Relaxed structures from a DFT study of these cases:
- a Zn vacancy with added 2 H near the interface of amorphous Al2O3 on amorphous InGaZn4O7
- a Zn vacancy near the interface of amorphous Al2O3 on amorphous InGaZn4O7

They can include metastable forms and reference structures, such as a clean host or a free molecule. Learned potentials proposed many of the starting structures, and made any amorphous part.

A periodic cell (Al52Ga11H2In11O155Zn43), relaxed in r2SCAN:
274
Lattice="11 0 0 0 11 0 0 0 25.5228" pbc="T T T"
Al 3.615 1.332 0.009
Zn 3.554 4.375 0.049
Zn 0.546 1.274 0.248
O 5.509 3.873 0.163
O 8.56 7.724 0.168
Al 10.666 4.543 0.347
Zn 2.231 6.951 0.382
Zn 5.073 8.6 0.368
Ga 6.628 0.453 0.5
Zn 10.505 7.882 0.479
O 6.991 9.687 0.574
In 7.536 5.773 0.666
O 3.195 8.809 0.772
Zn 8.627 2.197 1.434
O 2.965 5.572 1.436
O 5.973 7.167 1.405
O 3.957 1.824 1.675
O 10.418 1.47 1.868
O 7.764 3.878 2.025
O 6.856 1.297 2.113
O 10.833 4.415 2.143
O 0.855 7.571 2.123
In 7.728 8.402 2.12
In 5.705 3.137 2.259
Zn 4.441 6.483 2.374
O 8.577 6.507 2.528
Zn 1.328 5.667 2.58
Zn 2.379 8.867 2.633
O 1.706 10.654 2.822
O 9.524 9.332 2.942
Zn 10.793 10.824 2.92
Ga 3.051 0.895 3.017
Zn 0.35 2.697 3.155
O 4.867 4.827 3.284
In 8.976 4.716 3.554
Zn 10.499 7.697 3.592
O 3.779 7.858 3.634
O 6.915 9.526 3.651
Zn 6.296 0.535 3.823
O 2.168 2.366 3.795
O 4.376 10.923 3.836
O 5.447 2.456 4.373
O 1.963 5.391 4.421
Zn 5.255 8.866 4.489
In 3.448 3.779 4.631
Ga 8.63 9.944 4.592
O 10.207 3.243 4.707
Zn 5.712 5.719 4.793
O 10.332 0.03 4.89
O 9.994 6.153 4.914
O 0.863 8.311 4.95
Zn 2.544 7.25 5.071
O 7.543 4.889 5.154
O 7.711 0.433 5.283
O 6.399 7.305 5.557
O 8.884 8.461 5.639
Zn 4.335 0.551 5.667
In 0.404 4.73 5.708
Zn 0.922 10.153 5.667
Ga 8.158 6.658 5.793
Zn 9.481 1.546 5.871
O 4.649 4.626 6.063
In 6.468 3.22 6.16
O 5.185 9.762 6.228
O 2.507 0.11 6.311
O 1.872 3.503 6.63
In 10.588 7.79 6.657
O 3.25 7.682 6.779
O 5.418 1.487 7
Zn 6.805 10.969 6.972
Zn 1.648 1.584 7.13
O 8.213 2.363 7.157
Zn 6.087 8.339 7.305
Zn 3.432 9.52 7.276
O 0.652 6.063 7.412
O 8.847 6.581 7.548
O 10.789 1.422 7.608
O 0.567 9.312 7.596
Zn 4.747 5.262 7.872
O 6.304 4.121 8.154
Zn 2.35 6.888 8.209
Ga 2.061 3.912 8.446
O 7.004 9.726 8.421
Zn 9.771 2.785 8.522
O 5.681 6.852 8.45
Zn 4.374 1.27 8.595
Zn 0.022 10.78 8.66
Zn 7.099 2.498 8.839
Zn 10.255 5.595 8.805
Zn 7.41 5.716 8.752
O 2.722 2.226 8.895
O 4.047 10.37 8.915
O 3.186 5.205 9.084
O 8.834 4.386 9.294
H 10.975 7.983 9.344
O 0.501 3.996 9.403
O 2.466 7.797 9.886
O 5.832 1.448 9.966
O 10.658 7.312 9.988
O 9.736 10.129 10.007
Zn 5.906 10.261 9.962
O 8.68 2.019 10.126
O 1.34 0.107 10.178
Zn 5.407 7.425 10.219
O 7.43 6.875 10.521
In 2.986 9.727 10.609
In 8.706 8.428 10.657
Ga 8.694 0.412 10.956
In 2.288 1.84 10.959
Ga 8.548 3.7 11.095
Zn 3.535 5.16 11.12
Ga 1.248 7.333 11.145
O 4.87 8.958 11.239
O 6.719 3.968 11.282
Zn 0.501 4.387 11.338
O 7.383 10.195 11.348
Ga 5.534 2.554 11.399
Zn 0.147 10.437 11.549
O 3.833 3.279 11.561
O 9.726 4.97 11.736
O 3.526 0.392 11.828
O 4.926 6.26 11.821
O 1.74 5.804 12.043
Zn 6.793 5.785 12.032
O 1.181 8.907 12.04
O 0.824 2.681 12.199
O 9.838 0.493 12.403
O 9.233 8.504 12.722
O 8.476 2.692 12.878
Zn 4.739 7.884 12.943
O 5.746 1.653 13.096
Ga 10.227 2.171 13.242
Zn 7.725 9.611 13.193
Al 4.213 0.601 13.407
Zn 9.796 5.506 13.567
Zn 10.917 8.641 13.624
O 7.853 6.02 13.789
O 3.005 7.589 13.837
Zn 4.394 3.412 13.985
Al 2.04 6.112 14.048
Ga 7.154 2.496 14.133
H 7.339 5.207 14.119
O 6.308 8.323 14.126
Zn 1.687 2.693 14.155
O 2.755 4.471 14.222
O 0.242 6.75 14.213
O 3.34 1.762 14.292
O 4.219 10.036 14.309
O 10.481 3.865 14.351
O 6.263 4.125 14.398
O 0.238 1.393 14.523
O 1.183 9.689 14.746
O 7.139 10.66 14.666
Al 2.814 8.994 14.887
Al 7.499 7.352 15.051
Al 5.715 9.777 15.313
Al 0.347 0.04 15.551
O 7.821 1.909 15.774
O 9.005 7.871 15.819
O 9.694 10.453 15.936
Al 8.103 0.2 16.006
O 4.333 5.72 16.029
O 1.82 6.028 15.967
Al 0.199 6.742 16.049
Al 10.752 3.821 16.071
Al 2.971 4.44 16.147
Al 5.874 4.774 16.114
O 1.493 3.279 16.241
O 4.597 3.284 16.177
O 6.786 6.382 16.29
O 3.152 8.514 16.535
O 5.297 0.16 16.584
O 10.11 5.468 16.598
O 6.337 8.89 16.719
O 7.403 4.177 17.006
O 0.329 8.236 17.031
Al 9.72 8.992 16.957
O 0.918 0.515 17.066
Al 4.827 1.801 17.107
O 9.865 2.909 17.225
Al 3.506 6.47 17.445
Al 1.605 2.003 17.515
Al 7.975 2.562 17.529
Al 8.562 5.385 17.563
O 7.721 10.995 17.737
Al 6.406 7.461 17.84
Al 1.927 8.701 17.803
O 3.275 1.547 17.936
O 3.044 4.73 17.939
Al 6.062 10.253 18.012
O 6.171 2.334 18.2
O 5.011 6.548 18.467
O 7.782 6.609 18.595
O 2.405 7.23 18.602
O 9.477 9.424 18.664
O 1.092 2.931 18.92
O 2.219 10.049 18.859
O 8.805 1.895 19.065
Al 10.21 3.08 19.095
O 9.17 4.573 19.102
O 5.968 8.819 19.097
Al 8.94 0.135 19.248
O 5.08 0.145 19.348
Al 3.318 0.368 19.271
Al 2.502 4.173 19.502
Al 5.739 3.075 19.726
O 3.936 3.079 20.1
O 6.451 4.672 20.058
O 1.119 5.292 20.058
Al 5.184 5.904 20.105
O 0.721 8.408 20.149
Al 9.995 8.489 20.063
Al 8.182 5.611 20.169
O 10.664 0.246 20.266
Al 2.003 6.963 20.324
Al 1.175 10.141 20.437
O 9.357 6.967 20.475
O 3.553 5.555 20.629
Al 5.021 8.621 20.581
O 7.75 10.801 20.554
O 2.433 0.423 20.813
Al 6.102 0.332 20.899
O 10.522 3.029 20.935
O 3.294 8.309 20.975
O 5.902 2.061 21.16
O 5.847 7.138 21.196
Al 0.554 4.367 21.426
O 9.506 9.168 21.64
Al 10.732 1.43 21.669
O 5.284 9.96 21.663
Al 4.245 2.61 21.852
O 2.171 3.752 22.035
O 8.361 5.531 22.028
O 1.813 6.619 22.137
Al 9.026 7.282 22.196
Al 8.404 10.468 22.227
O 0.934 10.057 22.377
O 9.222 1.118 22.52
Al 3.263 5.314 22.511
Al 2.331 0.307 22.613
O 3.953 1.127 22.781
O 4.701 4.069 22.805
Al 2.958 8.043 22.752
O 1.049 1.615 22.928
O 6.825 0.303 22.973
O 10.772 4.789 22.975
O 7.625 7.915 23.007
Al 5.964 7.197 23.09
O 4.197 6.802 23.157
Al 8.937 4.562 23.347
O 10.428 7.475 23.283
O 7.536 3.357 23.395
Al 10.609 9.289 23.398
Al 5.053 10.524 23.389
Al 7.884 1.639 23.549
O 3.251 9.806 23.477
Al 0.806 6.337 23.674
Al 1.623 3.243 23.78
O 8.955 9.93 23.896
Al 6.023 4.195 23.996
O 2.255 5.071 24.089
O 5.743 8.84 24.087
O 6.527 5.855 24.201
O 1.922 7.837 24.229
Al 7.701 8.857 24.56
O 3.026 2.733 24.741
Al 2.11 9.542 25.01
O 5.039 0.378 25.071
O 0.392 3.117 25.132
O 9.063 4.71 25.122
O 0.288 9.508 25.107
O 8 1.432 25.27
O 2.17 0.313 25.399
O 0.329 6.119 25.448

A periodic cell (Al52Ga11H2In11O155Zn43), relaxed in r2SCAN:
274
Lattice="11 0 0 0 11 0 0 0 25.5228" pbc="T T T"
Al 3.6 1.329 0.026
Zn 3.552 4.36 0.055
Zn 0.528 1.306 0.154
O 5.496 3.861 0.163
O 8.552 7.734 0.167
Al 10.649 4.566 0.336
Zn 2.269 6.901 0.304
Zn 5.062 8.607 0.353
Ga 6.618 0.46 0.497
Zn 10.5 7.891 0.486
O 6.98 9.693 0.568
In 7.52 5.783 0.656
O 3.178 8.802 0.769
Zn 8.61 2.218 1.413
O 2.96 5.574 1.435
O 5.945 7.176 1.396
O 3.949 1.819 1.688
O 10.421 1.493 1.807
O 7.758 3.88 2.021
O 6.848 1.295 2.114
O 10.824 4.424 2.128
In 7.703 8.396 2.111
O 0.832 7.581 2.158
In 5.705 3.146 2.269
Zn 4.434 6.482 2.386
O 8.53 6.497 2.518
Zn 1.319 5.677 2.572
Zn 2.384 8.831 2.6
Zn 10.689 10.831 2.762
O 9.514 9.305 2.915
Ga 3.044 0.9 3.023
O 1.662 10.606 3.04
Zn 0.333 2.707 3.137
O 4.857 4.832 3.297
In 8.961 4.727 3.555
Zn 10.499 7.701 3.629
O 6.909 9.524 3.649
O 3.768 7.856 3.651
Zn 6.274 0.541 3.83
O 2.148 2.358 3.787
O 4.352 10.924 3.85
O 5.45 2.464 4.363
O 1.953 5.385 4.417
Zn 5.274 8.832 4.513
Ga 8.627 9.947 4.578
O 10.194 3.244 4.691
In 3.438 3.767 4.65
O 10.304 0.073 4.781
Zn 5.708 5.718 4.814
O 10 6.161 4.901
O 0.858 8.353 5.031
Zn 2.536 7.227 5.085
Zn 1.103 10.296 5.077
O 7.541 4.899 5.162
O 7.695 0.422 5.278
O 6.402 7.314 5.573
O 8.915 8.479 5.639
Zn 4.289 0.497 5.695
In 0.4 4.704 5.709
Zn 9.459 1.533 5.847
Ga 8.159 6.666 5.814
O 4.638 4.631 6.076
In 6.458 3.217 6.164
O 5.169 9.737 6.239
O 2.433 0.01 6.293
O 1.855 3.421 6.608
In 10.601 7.769 6.668
O 3.214 7.649 6.798
Zn 6.788 0.001 6.97
O 5.367 1.485 6.972
O 8.202 2.341 7.139
Zn 1.605 1.491 7.155
Zn 3.43 9.466 7.294
O 0.673 6.024 7.379
Zn 6.093 8.343 7.354
O 8.864 6.594 7.548
O 10.738 1.318 7.609
Zn 4.776 5.263 7.898
O 6.321 4.107 8.148
O 0.447 9.032 8.09
Zn 2.371 6.809 8.242
Ga 2.071 3.842 8.426
O 6.968 9.786 8.428
Zn 9.79 2.767 8.52
O 5.719 6.846 8.485
Zn 4.363 1.242 8.593
Zn 7.113 2.49 8.844
Zn 7.441 5.703 8.795
Zn 10.89 10.789 8.769
O 2.679 2.137 8.875
Zn 10.316 5.586 8.86
H 0.332 8.472 8.889
O 3.993 10.348 8.917
O 3.199 5.124 9.074
O 8.858 4.37 9.266
O 0.511 3.911 9.383
O 5.811 1.44 9.935
O 2.596 7.707 9.915
Zn 5.869 10.231 9.941
O 10.762 7.134 10.02
O 8.682 2.003 10.103
O 9.556 10.043 10.077
O 1.277 0.039 10.194
Zn 5.548 7.351 10.316
O 7.473 6.789 10.6
In 2.988 9.657 10.635
In 9.019 8.062 10.693
Ga 8.727 0.433 11.005
In 2.244 1.78 10.953
Ga 8.543 3.702 11.077
Zn 3.554 5.154 11.139
Ga 1.268 7.264 11.086
O 4.95 8.955 11.232
O 6.71 3.953 11.264
Zn 0.54 4.381 11.33
Ga 5.513 2.562 11.363
O 3.81 3.244 11.54
Zn 0.117 10.328 11.601
O 9.764 4.881 11.748
O 7.174 10.638 11.667
O 3.496 0.341 11.821
O 4.966 6.212 11.878
O 1.249 8.849 12.008
O 1.792 5.773 12.055
H 6.657 0.321 12.17
O 0.862 2.685 12.212
O 9.92 0.539 12.377
Zn 6.759 5.614 12.383
O 9.391 8.701 12.647
O 8.47 2.647 12.854
O 5.791 1.533 13.006
Zn 4.774 7.859 12.958
Ga 10.247 2.202 13.245
Zn 7.804 9.483 13.27
Al 4.203 0.578 13.389
Zn 9.723 5.464 13.591
Zn 0.035 8.596 13.644
O 7.994 6.205 13.702
O 3.031 7.584 13.846
Zn 4.359 3.431 13.945
Al 2.049 6.111 14.039
Ga 7.148 2.539 14.109
O 6.327 8.32 14.147
Zn 1.696 2.691 14.164
O 2.74 4.47 14.239
O 0.264 6.731 14.216
O 3.368 1.772 14.257
O 6.167 4.105 14.283
O 4.237 10.031 14.311
O 10.488 3.853 14.351
O 0.255 1.394 14.523
O 7.176 10.634 14.664
O 1.232 9.703 14.755
Al 2.851 8.982 14.901
Al 7.55 7.271 15.004
Al 5.74 9.777 15.308
Al 0.368 0.047 15.552
O 7.807 1.917 15.749
O 8.998 7.89 15.835
O 9.714 10.469 15.937
Al 8.121 0.217 15.992
Al 5.892 4.788 16.023
O 4.353 5.737 16.011
O 1.844 6.049 15.986
Al 10.749 3.824 16.071
Al 0.207 6.737 16.051
O 1.495 3.293 16.246
O 4.593 3.299 16.17
Al 2.993 4.445 16.15
O 6.825 6.381 16.305
O 5.304 0.184 16.567
O 10.104 5.47 16.593
O 3.166 8.495 16.552
O 6.284 8.902 16.739
O 7.397 4.167 16.944
O 0.333 8.245 17.023
Al 9.723 9.005 16.953
O 0.934 0.521 17.07
Al 4.83 1.82 17.092
O 9.867 2.891 17.212
Al 3.495 6.506 17.409
Al 1.601 2.019 17.512
Al 7.97 2.572 17.511
Al 8.507 5.42 17.507
O 7.723 0.002 17.723
Al 6.398 7.48 17.838
Al 1.922 8.703 17.802
O 3.275 1.566 17.929
O 3.061 4.75 17.936
Al 6.055 10.264 17.998
O 6.171 2.344 18.196
O 4.988 6.596 18.466
O 7.763 6.621 18.603
O 2.392 7.233 18.602
O 9.478 9.436 18.662
O 1.085 2.947 18.919
O 2.215 10.053 18.855
O 8.796 1.904 19.059
Al 10.194 3.094 19.076
O 9.138 4.575 19.059
O 5.993 8.846 19.12
Al 8.929 0.144 19.233
O 5.067 0.156 19.334
Al 3.308 0.38 19.253
Al 2.494 4.189 19.483
Al 5.726 3.091 19.712
O 6.43 4.687 20.047
O 3.922 3.094 20.102
O 1.112 5.303 20.053
Al 8.174 5.615 20.142
Al 5.168 5.924 20.088
Al 9.986 8.492 20.055
O 0.712 8.418 20.151
O 10.657 0.257 20.267
Al 1.995 6.973 20.317
Al 1.163 10.151 20.422
O 9.363 6.963 20.471
O 3.543 5.569 20.635
Al 5.017 8.636 20.577
O 7.742 10.822 20.55
O 2.421 0.438 20.799
Al 6.088 0.342 20.869
O 10.507 3.044 20.93
O 3.285 8.327 20.976
O 5.892 2.069 21.15
O 5.826 7.149 21.202
Al 0.54 4.381 21.415
O 9.485 9.173 21.632
Al 10.719 1.444 21.661
O 5.267 9.984 21.659
Al 4.245 2.618 21.843
O 2.147 3.768 22.046
O 8.337 5.538 22.015
O 1.8 6.631 22.135
Al 9.008 7.288 22.183
Al 8.392 10.483 22.218
O 0.926 10.061 22.371
O 9.214 1.13 22.521
Al 3.252 5.329 22.507
Al 2.324 0.314 22.588
Al 2.943 8.061 22.744
O 3.938 1.143 22.78
O 4.681 4.072 22.814
O 1.038 1.612 22.942
O 6.815 0.312 22.981
O 10.755 4.817 22.962
O 7.612 7.914 23.012
Al 5.947 7.206 23.084
O 4.177 6.819 23.168
Al 8.921 4.576 23.332
O 10.406 7.489 23.279
O 7.523 3.367 23.395
Al 10.594 9.299 23.387
Al 5.046 10.546 23.382
Al 7.873 1.649 23.544
O 3.231 9.834 23.489
Al 0.778 6.351 23.656
Al 1.616 3.26 23.771
O 8.944 9.94 23.888
Al 6.009 4.199 23.995
O 2.253 5.088 24.1
O 5.729 8.855 24.078
O 6.502 5.861 24.206
O 1.9 7.858 24.218
Al 7.694 8.866 24.553
O 2.987 2.723 24.763
Al 2.092 9.55 25.012
O 5.025 0.387 25.073
O 0.362 3.147 25.098
O 9.048 4.731 25.11
O 0.27 9.527 25.108
O 7.99 1.438 25.265
O 0.324 6.139 25.444
O 2.157 0.298 25.509

A periodic cell (Al52Ga11H2In11O155Zn43, charge +1, net moment 1 μB), relaxed in HSE06:
274
Lattice="11 0 0 0 11 0 0 0 25.5228" pbc="T T T"
Al 3.63 1.351 0.023
Zn 3.587 4.388 0.024
Zn 0.564 1.339 0.15
O 5.532 3.883 0.156
O 8.572 7.762 0.174
Al 10.701 4.592 0.324
Zn 2.277 6.954 0.324
Zn 10.535 7.911 0.389
Zn 5.106 8.641 0.367
Ga 6.659 0.504 0.49
In 7.584 5.831 0.641
O 7.015 9.735 0.575
O 3.218 8.835 0.764
Zn 8.634 2.311 1.393
O 3.024 5.611 1.418
O 6.04 7.202 1.422
O 3.982 1.871 1.681
O 10.447 1.563 1.809
O 7.787 3.999 2.049
O 6.89 1.365 2.1
O 10.887 4.484 2.109
O 0.888 7.602 2.084
In 7.762 8.453 2.103
In 5.742 3.198 2.242
Zn 4.488 6.519 2.368
Zn 1.387 5.706 2.548
O 8.715 6.61 2.582
Zn 2.385 8.884 2.591
Zn 10.7 10.901 2.751
Ga 3.081 0.967 3.021
O 9.548 9.357 2.957
O 1.693 10.688 3.019
Zn 0.355 2.798 3.132
O 4.911 4.877 3.303
Zn 10.49 7.667 3.485
In 8.952 4.824 3.631
O 3.822 7.907 3.616
O 6.977 9.562 3.649
O 4.41 0.008 3.836
Zn 6.325 0.628 3.837
O 2.196 2.438 3.792
O 5.554 2.532 4.348
O 1.982 5.463 4.432
Zn 5.305 8.928 4.436
In 3.47 3.858 4.603
Ga 8.665 9.989 4.601
O 10.229 3.407 4.67
O 10.297 0.15 4.771
Zn 5.797 5.705 4.838
O 0.982 8.4 4.832
Zn 1.1 10.365 5.024
O 9.98 6.332 5.056
Zn 2.656 7.298 5.077
O 7.616 5.003 5.299
O 7.684 0.402 5.356
O 6.387 7.352 5.587
Zn 4.255 0.445 5.718
In 0.414 4.824 5.71
O 8.945 8.644 5.847
Zn 9.428 1.512 5.928
Ga 8.167 6.859 5.92
O 4.651 4.64 6.071
O 2.397 0.174 6.212
In 6.454 3.181 6.161
O 5.069 9.705 6.203
In 10.815 7.971 6.527
O 1.807 3.567 6.666
O 3.287 7.672 6.87
Zn 6.63 10.761 6.89
O 5.385 1.414 7.006
Zn 1.529 1.644 7.019
O 8.204 2.434 7.141
Zn 5.362 8.087 7.236
O 0.562 6.163 7.401
Zn 2.807 9.555 7.43
O 10.714 1.413 7.59
O 0.811 9.306 7.671
O 8.695 6.872 7.791
Zn 4.67 5.097 7.957
O 6.215 3.969 8.163
Zn 2.303 6.797 8.257
O 6.772 9.6 8.439
Zn 9.726 2.805 8.548
Ga 1.994 3.819 8.513
Zn 4.26 1.172 8.571
O 5.674 6.706 8.575
Zn 0.066 10.785 8.616
Zn 7.309 5.525 8.693
Zn 7.015 2.317 8.786
Zn 10.25 5.642 8.813
O 2.586 2.108 8.877
O 3.872 10.276 8.923
O 3.116 5.123 9.115
In 8.35 8.518 9.136
O 8.78 4.445 9.299
O 0.404 3.975 9.39
O 9.546 10.092 9.744
O 5.704 1.391 9.935
O 2.328 7.703 9.911
O 8.59 2.012 10.085
Zn 5.694 10.221 10.068
O 1.233 10.979 10.217
O 10.443 6.892 10.38
Zn 5.457 7.227 10.406
O 7.525 7.199 10.53
In 2.87 9.591 10.674
Ga 8.578 0.353 10.858
In 2.207 1.687 10.973
H 9.955 6.247 10.979
Ga 8.436 3.671 11.09
Ga 1.115 7.219 11.154
O 6.623 3.907 11.346
Zn 3.483 5.077 11.266
O 4.764 8.814 11.251
O 7.172 10.361 11.341
Ga 5.439 2.473 11.395
Zn 0.455 4.302 11.374
H 7.964 7.169 11.389
Zn 10.904 10.114 11.372
O 3.727 3.163 11.465
O 3.488 0.275 11.828
O 9.661 4.875 11.763
O 4.947 6.125 11.973
O 1.125 8.811 12.039
O 1.71 5.721 12.081
O 9.786 0.387 12.236
O 0.75 2.58 12.158
Zn 6.513 5.304 12.799
O 8.443 2.604 12.873
O 9.36 8.962 12.879
Zn 4.712 7.827 13.014
O 5.637 1.629 13.123
Zn 7.504 9.621 13.058
Ga 10.178 2.019 13.167
Al 4.122 0.538 13.423
O 7.974 6.302 13.614
Zn 9.655 5.394 13.655
Zn 0.069 8.648 13.746
O 2.963 7.56 13.873
Ga 7.113 2.424 14.13
Zn 4.318 3.262 14.125
Al 1.984 6.074 14.057
O 6.308 8.357 14.134
Zn 1.573 2.701 14.164
O 2.735 4.439 14.23
O 0.193 6.743 14.191
O 3.191 1.675 14.27
O 10.514 3.81 14.338
O 6.183 4.069 14.348
O 4.214 10.002 14.362
O 0.16 1.305 14.481
O 7.143 10.691 14.652
O 1.262 9.704 14.86
Al 7.553 7.325 14.995
Al 2.852 8.938 14.966
Al 5.745 9.799 15.324
Al 0.348 0.042 15.603
O 7.806 1.907 15.777
O 1.746 5.997 15.941
O 9.043 7.83 15.854
Al 8.111 0.196 16.003
O 4.314 5.71 16.014
Al 0.123 6.742 16.029
O 9.697 10.432 15.966
Al 10.735 3.811 16.068
Al 2.925 4.469 16.15
Al 5.877 4.794 16.073
O 1.472 3.275 16.249
O 4.587 3.262 16.182
O 6.771 6.401 16.241
O 5.297 0.17 16.601
O 10.075 5.44 16.574
O 3.176 8.405 16.597
O 6.371 8.92 16.726
O 7.381 4.18 16.986
Al 9.719 8.979 16.981
O 0.874 0.573 17.107
Al 4.832 1.804 17.143
O 0.325 8.211 17.053
O 9.843 2.919 17.232
Al 3.531 6.504 17.44
Al 1.604 2.034 17.54
Al 7.966 2.564 17.528
Al 8.55 5.371 17.553
O 7.728 0.025 17.742
Al 6.421 7.47 17.812
Al 1.911 8.651 17.839
O 3.042 4.754 17.928
O 3.27 1.556 17.951
Al 6.08 10.262 18.013
O 6.172 2.354 18.219
O 5.031 6.56 18.454
O 7.786 6.611 18.567
O 2.418 7.203 18.633
O 9.477 9.444 18.675
O 2.217 10.041 18.835
O 1.09 2.974 18.931
O 8.802 1.914 19.076
Al 10.201 3.096 19.096
O 9.168 4.59 19.104
O 5.976 8.828 19.094
Al 8.942 0.157 19.244
Al 3.321 0.35 19.247
O 5.082 0.149 19.342
Al 2.507 4.205 19.49
Al 5.746 3.115 19.732
O 3.947 3.132 20.102
O 6.459 4.707 20.068
O 1.139 5.309 20.082
Al 5.197 5.941 20.099
O 0.728 8.422 20.14
Al 10.001 8.52 20.069
Al 8.184 5.64 20.157
O 10.671 0.259 20.265
Al 2.026 6.971 20.341
Al 1.179 10.155 20.417
O 9.328 7.014 20.47
O 3.572 5.593 20.643
Al 5.041 8.653 20.583
O 7.755 10.826 20.56
O 2.44 0.433 20.783
Al 6.104 0.361 20.877
O 10.532 3.037 20.942
O 3.313 8.345 20.98
O 5.9 2.084 21.156
O 5.857 7.169 21.202
Al 0.574 4.363 21.422
Al 10.748 1.436 21.664
O 9.523 9.2 21.651
O 5.301 9.995 21.668
Al 4.248 2.647 21.845
O 2.195 3.766 22.044
O 8.381 5.559 22.027
O 1.84 6.651 22.142
Al 9.031 7.306 22.194
Al 8.411 10.5 22.226
O 0.955 10.079 22.354
O 9.242 1.137 22.524
Al 3.288 5.348 22.508
Al 2.352 0.327 22.572
Al 2.98 8.079 22.746
O 3.957 1.159 22.769
O 4.715 4.092 22.819
O 1.069 1.621 22.935
O 6.841 0.336 22.989
O 10.796 4.823 22.961
O 7.639 7.936 23.017
Al 5.978 7.227 23.087
O 4.214 6.839 23.169
Al 8.967 4.59 23.334
O 10.439 7.504 23.278
O 7.566 3.391 23.396
Al 10.62 9.322 23.36
Al 5.072 10.573 23.384
Al 7.904 1.671 23.538
O 3.261 9.857 23.485
Al 0.822 6.364 23.644
Al 1.65 3.274 23.764
O 8.967 9.956 23.894
Al 6.051 4.223 23.991
O 2.287 5.1 24.087
O 5.765 8.877 24.09
O 6.536 5.885 24.216
O 1.937 7.882 24.214
Al 7.708 8.896 24.549
O 3.012 2.739 24.761
Al 2.129 9.578 24.999
O 5.06 0.417 25.077
O 0.395 3.17 25.086
O 9.087 4.751 25.117
O 0.305 9.558 25.075
O 8.023 1.484 25.262
O 0.359 6.158 25.415
O 2.19 0.32 25.519
